Relaxed crystal structures

InGeBO5 (C2/c), relaxed in r2SCAN:
{"group": "C2/c", "cell": {"a": 6.187, "b": 8.051, "c": 6.624, "beta": 113.95}, "sites": [["In", "4e", 0, 0.8412, 0.25], ["Ge", "4b", 0, 0.5, 0], ["B", "4e", 0, 0.1821, 0.25], ["O", "4e", 0, 0.5854, 0.25], ["O", "8f", 0.1744, 0.0649, 0.4118], ["O", "8f", 0.1062, 0.2851, 0.1276]]}

TlGeBO5 (C2/c), relaxed in r2SCAN:
{"group": "C2/c", "cell": {"a": 6.342, "b": 8.123, "c": 6.731, "beta": 114.48}, "sites": [["Tl", "4e", 0, 0.842, 0.25], ["Ge", "4b", 0, 0.5, 0], ["B", "4e", 0, 0.186, 0.25], ["O", "4e", 0, 0.5819, 0.25], ["O", "8f", 0.1785, 0.0695, 0.407], ["O", "8f", 0.0973, 0.2874, 0.1252]]}

CdSbBO5 (C2/c), relaxed in r2SCAN:
{"group": "C2/c", "cell": {"a": 6.467, "b": 8.31, "c": 7.077, "beta": 115.38}, "sites": [["Cd", "4e", 0, 0.8472, 0.25], ["Sb", "4b", 0, 0.5, 0], ["B", "4e", 0, 0.187, 0.25], ["O", "4e", 0, 0.5911, 0.25], ["O", "8f", 0.1751, 0.0736, 0.4042], ["O", "8f", 0.103, 0.2863, 0.1366]]}

PbGe(BO3)2 (R-3), relaxed in PBEsol:
{"group": "R-3", "cell": {"a": 4.804, "c": 16.553}, "sites": [["Pb", "3a", 0, 0, 0], ["Ge", "3b", 0, 0, 0.5], ["B", "6c", 0, 0, 0.2284], ["O", "18f", 0.2512, -0.0614, 0.2333]]}

SnBO3 (R-3), relaxed in r2SCAN:
{"group": "R-3", "cell": {"a": 4.947, "c": 16.779}, "sites": [["Sn", "3a", 0, 0, 0], ["Sn", "3b", 0, 0, 0.5], ["B", "6c", 0, 0, 0.2357], ["O", "18f", 0.0364, 0.4124, 0.9051]]}

InSnO2(BO3) (Cmc21), relaxed in r2SCAN:
{"group": "Cmc2_1", "cell": {"a": 3.279, "b": 8.509, "c": 13.311}, "sites": [["In", "4a", 0, 0.7194, 0.15], ["Sn", "4a", 0, 0.7297, 0.8552], ["B", "4a", 0, 0, 0.001], ["O", "4a", 0, 0.8389, -0.0022], ["O", "4a", 0, 0.0755, 0.0911], ["O", "4a", 0, 0.086, 0.9115], ["O", "4a", 0, 0.3458, 0.2103], ["O", "4a", 0, 0.3546, 0.8117]]}

Pb6O(BO3)3Br (Pbcm), relaxed in r2SCAN:
{"group": "Pbcm", "cell": {"a": 7.264, "b": 17.391, "c": 10.951}, "sites": [["Pb", "4d", 0.0828, 0.025, 0.25], ["Pb", "4d", 0.4081, 0.4379, 0.25], ["Pb", "8e", 0.0356, 0.1589, 0.5777], ["Pb", "8e", 0.4761, 0.655, 0.0616], ["B", "4d", 0.3023, 0.2293, 0.25], ["B", "8e", 0.2844, 0.0016, 0.5007], ["O", "4d", 0.089, 0.4115, 0.25], ["O", "4d", 0.3887, 0.156, 0.25], ["O", "8e", 0.2344, 0.5399, 0.5997], ["O", "8e", 0.2723, 0.2382, 0.6384], ["O", "8e", 0.274, 0.0816, 0.5021], ["O", "8e", 0.3472, 0.534, 0.1057], ["Br", "4d", 0.1824, 0.7278, 0.25]]}
